Relaxed surfaces of BeSiAg2Te4 (I-42m)

Miller indices refer to the conventional cell with roughly a = 5.8 Å, c = 13.1 Å. A slab's termination, or an adsorbate's site, needn't be the most stable one. Unless it was free, the lattice is the bulk crystal's, which may come from another functional.

A (101) slab (12 Ag, 6 Be, 6 Si and 24 Te atoms), relaxed in r2SCAN:
48
Lattice="5.8687 0 0 0 14.3741 0 0 0 30.4718" pbc="T T F"
Te 0.9 4.875 7.645
Te 4.327 12.446 8.032
Te 4.448 7.683 8.691
Te 1.619 0.576 9.035
Ag 2.375 3.324 9.204
Ag 5.249 10.14 9.184
Si 0.008 5.873 9.681
Be 0.073 13.144 9.681
Si 3.014 13.122 10.038
Te 4.383 4.046 10.817
Te 1.451 11.216 10.761
Ag 3.297 8.75 10.929
Ag 0.352 1.998 11.038
Te 1.55 6.683 11.668
Te 4.678 13.903 11.826
Be 2.978 4.874 12.629
Be 0.063 11.911 12.711
Te 4.4 10.036 13.182
Te 1.576 2.939 13.355
Ag 0.053 7.754 13.687
Ag 3.011 0.636 13.911
Te 1.582 12.723 14.472
Te 4.398 5.603 14.586
Si 2.98 10.7 15.216
Si 0.046 3.673 15.256
Te 1.464 8.77 15.886
Te 4.516 1.65 16
Ag 0.077 13.737 16.561
Ag 2.987 6.619 16.785
Te 4.511 11.434 17.116
Te 1.465 4.337 17.289
Be 2.998 2.462 17.761
Be 0.044 9.499 17.843
Te 1.743 0.47 18.646
Te 4.485 7.69 18.803
Ag 3.286 12.375 19.433
Ag 0.363 5.623 19.543
Te 4.386 3.157 19.711
Te 1.449 10.327 19.655
Si 0.08 1.251 20.434
Be 3.007 1.229 20.791
Si 2.942 8.5 20.79
Ag 2.315 4.233 21.288
Ag 5.309 11.049 21.268
Te 4.553 13.797 21.437
Te 1.514 6.69 21.781
Te 1.393 1.927 22.44
Te 3.834 9.498 22.827

A (101) slab (6 Ag, 3 Be, 3 Si and 12 Te atoms), relaxed in r2SCAN with the first 10 atoms held:
24
Lattice="5.8687 0 0 -2.9343 7.187 0 0 0 29.8984" pbc="T T F"
Te 4.38 1.659 11.984
Ag 2.934 6.587 12.557
Te 1.489 4.311 13.17
Be 2.934 2.395 13.897
Te 1.489 0.479 14.623
Ag 0 5.389 15.236
Te 4.38 3.131 15.809
Si 0 1.197 16.575
Te 1.446 6.45 17.341
Ag 2.934 4.191 17.915
Te 1.677 6.353 7.332
Ag 0.02 1.311 8.061
Be 2.616 5.054 8.997
Te 1.594 2.879 9.448
Ag 3.563 0.354 9.605
Te -1.357 5.629 10.439
Si -0.024 3.596 11.269
Te 1.405 1.937 18.579
Be 2.922 0.067 19.187
Te -1.237 5.186 19.882
Ag -0.106 2.738 20.865
Si 2.559 5.542 21.192
Te 4.17 0.485 21.336
Te 2.012 3.618 22.489

A (102) slab (10 Ag, 5 Be, 5 Si and 20 Te atoms), relaxed in r2SCAN:
40
Lattice="5.8687 0 0 0 17.6051 0 0 0 23.4302" pbc="T T F"
Te 1.832 12.774 6.751
Te 1.749 4.009 6.898
Te 1.233 8.914 7.425
Te 1.287 0.049 7.523
Ag 2.354 6.462 7.919
Be 2.591 10.918 7.92
Ag 2.447 15.129 7.885
Si 2.624 2.056 8.071
Ag 0.461 13.239 9.074
Ag 0.318 4.562 9.244
Te 4.501 11.05 9.436
Te 4.605 2.155 9.525
Si 5.835 8.875 9.6
Te 4.534 15.519 9.628
Te 4.432 6.738 9.679
Be 0.032 17.537 9.689
Te 1.541 8.889 11.648
Te 1.49 0.065 11.694
Ag 2.929 2.405 11.74
Be 3.005 6.846 11.715
Ag 2.929 11.288 11.69
Te 1.49 13.628 11.736
Si 3.071 15.649 11.715
Te 1.541 4.804 11.782
Be 0.032 13.76 13.741
Si 5.835 4.817 13.83
Te 4.432 6.954 13.751
Te 4.534 15.779 13.802
Te 4.605 11.538 13.905
Te 4.501 2.643 13.994
Ag 0.318 9.13 14.186
Ag 0.461 0.454 14.357
Si 2.624 11.636 15.36
Be 2.591 2.774 15.51
Ag 2.354 7.23 15.511
Ag 2.447 16.169 15.545
Te 1.287 13.643 15.907
Te 1.233 4.779 16.005
Te 1.749 9.684 16.532
Te 1.832 0.919 16.679

A (110) slab (6 Ag, 3 Be, 3 Si and 12 Te atoms), relaxed in r2SCAN with the first 8 atoms held:
24
Lattice="7.763 0 0 -3.3264 7.0142 0 0 0 24.805" pbc="T T F"
Si 0 0 11.35
Te -0.102 2.556 11.35
Be 2.218 3.507 11.35
Te 2.083 6.011 11.35
Ag 3.881 0 13.425
Te 3.446 2.731 13.394
Ag -1.663 3.507 13.425
Te -2.099 6.238 13.455
Te -0.099 2.451 6.919
Te 2.18 6.053 6.919
Si 2.237 3.495 7.3
Be 7.463 0.19 7.76
Ag -1.58 3.368 9.122
Ag 0.717 6.998 9.122
Te -2.055 6.21 9.292
Te 3.463 2.72 9.375
Te -0.115 2.516 15.543
Si 2.263 3.479 15.51
Te 2.114 6.04 15.543
Be -3.319 7.009 15.545
Ag -1.863 4.072 16.86
Ag -0.041 6.953 16.86
Te 3.562 2.657 17.472
Te -2.496 6.489 17.722

A (213) slab (10 Ag, 5 Be, 5 Si and 20 Te atoms), relaxed in r2SCAN with the first 16 atoms held:
40
Lattice="7.763 0 0 2.2183 12.9339 0 0 0 25.2829" pbc="T T F"
Te 4.317 9.275 10.592
Si 5.545 7.038 10.769
Te 7.865 11.29 10.979
Ag 1.663 9.035 11.331
Te 2.099 0.276 11.701
Be 5.545 11.032 11.894
Te 5.68 2.364 12.054
Ag 7.208 0.095 12.457
Te 2.099 4.33 12.843
Si 3.326 2.092 13.019
Te 5.647 6.345 13.229
Ag 7.208 4.09 13.582
Te 2.099 8.265 13.951
Be 3.326 6.087 14.145
Te 5.68 10.353 14.305
Ag 7.208 8.084 14.707
Te 7.036 10.493 7.247
Te 2.571 12.615 7.621
Te 4.504 1.61 8.185
Ag 4.485 10.83 8.304
Te 7.819 3.46 8.596
Si 8.008 12.43 8.554
Ag 1.871 1.483 9.148
Te 4.49 5.389 9.184
Be 7.56 9.465 9.305
Be 5.682 3.217 9.656
Te 7.907 7.183 9.841
Ag 2.098 4.397 10.073
Te 9.827 12.314 15.146
Si 3.385 10.083 15.39
Te 3.44 1.487 15.515
Ag 7.198 12.201 15.491
Be 1.094 1.286 15.785
Te 7.684 3.249 16.318
Ag 5.05 3.56 16.287
Te 3.537 5.72 16.545
Ag 5.264 7.811 17.304
Te 7.898 7.415 17.431
Si 1.208 5.198 17.512
Te 3.659 9.924 17.785
